Relaxed crystal structures

Y8Ge5Sb (I-4), relaxed in r2SCAN+rVV10:
{"group": "I-4", "cell": {"a": 8.911, "c": 8.81}, "sites": [["Y", "8g", 0.0651, 0.3128, 0.937], ["Y", "8g", 0.0688, 0.1733, 0.3127], ["Ge", "2a", 0, 0, 0], ["Ge", "8g", 0.1289, 0.2501, 0.6243], ["Sb", "2c", 0, 0.5, 0.25]]}

Hf2CuGe3Te (P4/nmm), relaxed in r2SCAN+rVV10:
{"group": "P4/nmm", "origin": 2, "cell": {"a": 3.737, "c": 18.808}, "sites": [["Cu", "2a", 0.75, 0.25, 0], ["Ge", "2c", 0.25, 0.25, 0.0846], ["Hf", "2c", 0.25, 0.25, 0.8725], ["Ge", "4f", 0.75, 0.25, 0.2426], ["Hf", "2c", 0.25, 0.25, 0.3555], ["Te", "2c", 0.25, 0.25, 0.5759]]}

HfZrAuGe3Te (P4/nmm), no spin, relaxed in r2SCAN+rVV10:
{"group": "P4/nmm", "origin": 2, "cell": {"a": 3.869, "c": 18.074}, "sites": [["Au", "2a", 0.75, 0.25, 0], ["Ge", "2c", 0.25, 0.25, 0.1078], ["Zr", "2c", 0.25, 0.25, 0.8553], ["Ge", "4f", 0.75, 0.25, 0.2649], ["Hf", "2c", 0.25, 0.25, 0.3812], ["Te", "2c", 0.25, 0.25, 0.557]]}

Hf4Ge6SbTe (Amm2), relaxed in r2SCAN+rVV10:
{"group": "Amm2", "cell": {"a": 3.783, "b": 3.801, "c": 31.955}, "sites": [["Sb", "2b", 0.5, 0, 0.5], ["Hf", "2a", 0, 0, 0.0343], ["Ge", "2b", 0.5, 0, 0.1006], ["Ge", "2a", 0, 0, 0.6006], ["Hf", "2b", 0.5, 0, 0.6684], ["Ge", "2a", 0, 0, 0.1889], ["Ge", "2b", 0.5, 0, 0.2447], ["Hf", "2a", 0, 0, 0.7661], ["Ge", "2a", 0, 0, 0.3334], ["Ge", "2b", 0.5, 0, 0.8335], ["Hf", "2b", 0.5, 0, 0.3991], ["Te", "2a", 0, 0, 0.9357]]}

Hf4Ge2Si4SbTe (Amm2), relaxed in r2SCAN+rVV10:
{"group": "Amm2", "cell": {"a": 3.709, "b": 3.723, "c": 32.007}, "sites": [["Sb", "2b", 0.5, 0, 0.5], ["Hf", "2a", 0, 0, 0.0357], ["Si", "2b", 0.5, 0, 0.1003], ["Si", "2a", 0, 0, 0.6001], ["Hf", "2b", 0.5, 0, 0.6662], ["Ge", "2a", 0, 0, 0.1879], ["Ge", "2b", 0.5, 0, 0.2436], ["Hf", "2a", 0, 0, 0.7661], ["Si", "2a", 0, 0, 0.3316], ["Si", "2b", 0.5, 0, 0.8317], ["Hf", "2b", 0.5, 0, 0.3959], ["Te", "2a", 0, 0, 0.9341]]}

Hf4Ge2Si4SbTe (Amm2), relaxed in PBEsol:
{"group": "Amm2", "cell": {"a": 3.699, "b": 3.714, "c": 31.646}, "sites": [["Sb", "2b", 0.5, 0, 0.5], ["Hf", "2a", 0, 0, 0.0359], ["Si", "2b", 0.5, 0, 0.1008], ["Si", "2a", 0, 0, 0.6006], ["Hf", "2b", 0.5, 0, 0.6671], ["Ge", "2a", 0, 0, 0.1876], ["Ge", "2b", 0.5, 0, 0.2448], ["Hf", "2a", 0, 0, 0.7661], ["Si", "2a", 0, 0, 0.332], ["Si", "2b", 0.5, 0, 0.8321], ["Hf", "2b", 0.5, 0, 0.3966], ["Te", "2a", 0, 0, 0.935]]}

CsYIr4Ge4 (P4/mmm), relaxed in r2SCAN+rVV10:
{"group": "P4/mmm", "cell": {"a": 4.147, "c": 12.168}, "sites": [["Y", "1a", 0, 0, 0], ["Cs", "1d", 0.5, 0.5, 0.5], ["Ir", "4i", 0, 0.5, 0.2024], ["Ge", "2h", 0.5, 0.5, 0.1017], ["Ge", "2g", 0, 0, 0.3124]]}

Hf2GaGe2Te (Cmcm), relaxed in r2SCAN+rVV10:
{"group": "Cmcm", "cell": {"a": 3.807, "b": 32.11, "c": 3.777}, "sites": [["Ge", "4c", 0, 0.0287, 0.25], ["Hf", "4c", 0, 0.4535, 0.25], ["Ga", "4c", 0, 0.8845, 0.25], ["Ge", "4c", 0, 0.6153, 0.25], ["Hf", "4c", 0, 0.1819, 0.25], ["Te", "4c", 0, 0.2829, 0.25]]}

Hf3GaGe3SiTe (I-4m2), relaxed in r2SCAN+rVV10:
{"group": "I-4m2", "cell": {"a": 3.724, "c": 48.962}, "sites": [["Si", "2a", 0, 0, 0], ["Si", "2b", 0, 0, 0.5], ["Hf", "4f", 0, 0.5, 0.0426], ["Ge", "4f", 0, 0.5, 0.9418], ["Ge", "4e", 0, 0, 0.0952], ["Hf", "4e", 0, 0, 0.6068], ["Ga", "4f", 0, 0.5, 0.8479], ["Ge", "4f", 0, 0.5, 0.1525], ["Hf", "4e", 0, 0, 0.1962], ["Te", "4e", 0, 0, 0.7218]]}

Hf3GaGe4Te (I-4m2), relaxed in r2SCAN+rVV10:
{"group": "I-4m2", "cell": {"a": 3.76, "c": 47.905}, "sites": [["Ge", "2a", 0, 0, 0], ["Ge", "2b", 0, 0, 0.5], ["Hf", "4f", 0, 0.5, 0.0449], ["Ge", "4f", 0, 0.5, 0.9395], ["Ge", "4e", 0, 0, 0.0986], ["Hf", "4e", 0, 0, 0.6098], ["Ga", "4f", 0, 0.5, 0.844], ["Ge", "4f", 0, 0.5, 0.1562], ["Hf", "4e", 0, 0, 0.2008], ["Te", "4e", 0, 0, 0.7252]]}

Hf6Ga3Ge7Te2 (I-4m2), relaxed in r2SCAN+rVV10:
{"group": "I-4m2", "cell": {"a": 3.78, "c": 46.973}, "sites": [["Ga", "2a", 0, 0, 0], ["Ge", "2b", 0, 0, 0.5], ["Hf", "4f", 0, 0.5, 0.0465], ["Ge", "4f", 0, 0.5, 0.941], ["Ge", "4e", 0, 0, 0.0982], ["Hf", "4e", 0, 0, 0.6105], ["Ga", "4f", 0, 0.5, 0.8423], ["Ge", "4f", 0, 0.5, 0.1575], ["Hf", "4e", 0, 0, 0.2032], ["Te", "4e", 0, 0, 0.7273]]}

Hf6Al3Ge7Te2 (I-4m2), relaxed in r2SCAN+rVV10:
{"group": "I-4m2", "cell": {"a": 3.786, "c": 47.034}, "sites": [["Al", "2a", 0, 0, 0], ["Ge", "2b", 0, 0, 0.5], ["Hf", "4f", 0, 0.5, 0.0468], ["Ge", "4f", 0, 0.5, 0.9418], ["Ge", "4e", 0, 0, 0.0984], ["Hf", "4e", 0, 0, 0.6096], ["Al", "4f", 0, 0.5, 0.8432], ["Ge", "4f", 0, 0.5, 0.1572], ["Hf", "4e", 0, 0, 0.2031], ["Te", "4e", 0, 0, 0.7269]]}

Hf6Al3Ge4Si3Te2 (I-4m2), relaxed in r2SCAN+rVV10:
{"group": "I-4m2", "cell": {"a": 3.766, "c": 46.848}, "sites": [["Al", "2a", 0, 0, 0], ["Si", "2b", 0, 0, 0.5], ["Hf", "4f", 0, 0.5, 0.0462], ["Ge", "4f", 0, 0.5, 0.9425], ["Ge", "4e", 0, 0, 0.0982], ["Hf", "4e", 0, 0, 0.6091], ["Al", "4f", 0, 0.5, 0.8441], ["Si", "4f", 0, 0.5, 0.156], ["Hf", "4e", 0, 0, 0.2016], ["Te", "4e", 0, 0, 0.7258]]}

Hf3GaGe4Te (I-4m2), relaxed in r2SCAN+rVV10:
{"group": "I-4m2", "cell": {"a": 3.75, "c": 48.582}, "sites": [["Ge", "2a", 0, 0, 0], ["Ge", "2b", 0, 0, 0.5], ["Hf", "4f", 0, 0.5, 0.0443], ["Ge", "4f", 0, 0.5, 0.9401], ["Ge", "4e", 0, 0, 0.0973], ["Hf", "4e", 0, 0, 0.6085], ["Ga", "4f", 0, 0.5, 0.8459], ["Ge", "4f", 0, 0.5, 0.1544], ["Hf", "4e", 0, 0, 0.1982], ["Te", "4e", 0, 0, 0.7232]]}

Hf6Ga3Ge5Si2Te2 (I-4m2), relaxed in r2SCAN+rVV10:
{"group": "I-4m2", "cell": {"a": 3.739, "c": 47.893}, "sites": [["Ga", "2a", 0, 0, 0], ["Ge", "2b", 0, 0, 0.5], ["Hf", "4f", 0, 0.5, 0.0456], ["Si", "4f", 0, 0.5, 0.9416], ["Ge", "4e", 0, 0, 0.0942], ["Hf", "4e", 0, 0, 0.6076], ["Ga", "4f", 0, 0.5, 0.846], ["Ge", "4f", 0, 0.5, 0.1537], ["Hf", "4e", 0, 0, 0.1987], ["Te", "4e", 0, 0, 0.7238]]}

Hf3Ga2Ge2SiTe (I-4m2), relaxed in r2SCAN+rVV10:
{"group": "I-4m2", "cell": {"a": 3.766, "c": 46.663}, "sites": [["Ga", "2a", 0, 0, 0], ["Ga", "2b", 0, 0, 0.5], ["Hf", "4f", 0, 0.5, 0.0475], ["Si", "4f", 0, 0.5, 0.9434], ["Ge", "4e", 0, 0, 0.0949], ["Hf", "4e", 0, 0, 0.6089], ["Ga", "4f", 0, 0.5, 0.8434], ["Ge", "4f", 0, 0.5, 0.1557], ["Hf", "4e", 0, 0, 0.2021], ["Te", "4e", 0, 0, 0.7266]]}

Hf6Ga3Ge6SiTe2 (I-4m2), relaxed in r2SCAN+rVV10:
{"group": "I-4m2", "cell": {"a": 3.773, "c": 46.887}, "sites": [["Ga", "2a", 0, 0, 0], ["Si", "2b", 0, 0, 0.5], ["Hf", "4f", 0, 0.5, 0.0457], ["Ge", "4f", 0, 0.5, 0.942], ["Ge", "4e", 0, 0, 0.0974], ["Hf", "4e", 0, 0, 0.6099], ["Ga", "4f", 0, 0.5, 0.8428], ["Ge", "4f", 0, 0.5, 0.157], ["Hf", "4e", 0, 0, 0.2028], ["Te", "4e", 0, 0, 0.7271]]}

Hf6Ga3Ge6SiTe2 (Imm2), relaxed in r2SCAN+rVV10:
{"group": "Imm2", "cell": {"a": 3.764, "b": 3.765, "c": 47.141}, "sites": [["Ga", "2a", 0, 0, 0], ["Ge", "2a", 0, 0, 0.5001], ["Hf", "2b", 0, 0.5, 0.0462], ["Si", "2b", 0, 0.5, 0.5588], ["Ge", "2a", 0, 0, 0.0954], ["Hf", "2a", 0, 0, 0.6086], ["Ga", "2b", 0, 0.5, 0.6555], ["Ge", "2b", 0, 0.5, 0.1553], ["Hf", "2a", 0, 0, 0.2009], ["Te", "2a", 0, 0, 0.7252], ["Hf", "2b", 0, 0.5, 0.4537], ["Ge", "2b", 0, 0.5, 0.9409], ["Ge", "2a", 0, 0, 0.902], ["Hf", "2a", 0, 0, 0.3894], ["Ga", "2b", 0, 0.5, 0.8425], ["Ge", "2b", 0, 0.5, 0.3427], ["Hf", "2a", 0, 0, 0.7972], ["Te", "2a", 0, 0, 0.2729]]}

Hf6Ga3Ge6SiTe2 (Imm2), relaxed in r2SCAN+rVV10:
{"group": "Imm2", "cell": {"a": 3.739, "b": 3.754, "c": 48.616}, "sites": [["Ga", "2a", 0, 0, -0.0002], ["Ga", "2a", 0, 0, 0.5], ["Hf", "2b", 0, 0.5, 0.0456], ["Si", "2b", 0, 0.5, 0.5548], ["Ge", "2a", 0, 0, 0.0914], ["Hf", "2a", 0, 0, 0.605], ["Ga", "2b", 0, 0.5, 0.6509], ["Ge", "2b", 0, 0.5, 0.15], ["Hf", "2a", 0, 0, 0.1947], ["Te", "2a", 0, 0, 0.7201], ["Hf", "2b", 0, 0.5, 0.4536], ["Ge", "2b", 0, 0.5, 0.9458], ["Ge", "2a", 0, 0, 0.907], ["Hf", "2a", 0, 0, 0.3913], ["Ge", "2b", 0, 0.5, 0.8468], ["Ge", "2b", 0, 0.5, 0.347], ["Hf", "2a", 0, 0, 0.8034], ["Te", "2a", 0, 0, 0.277]]}
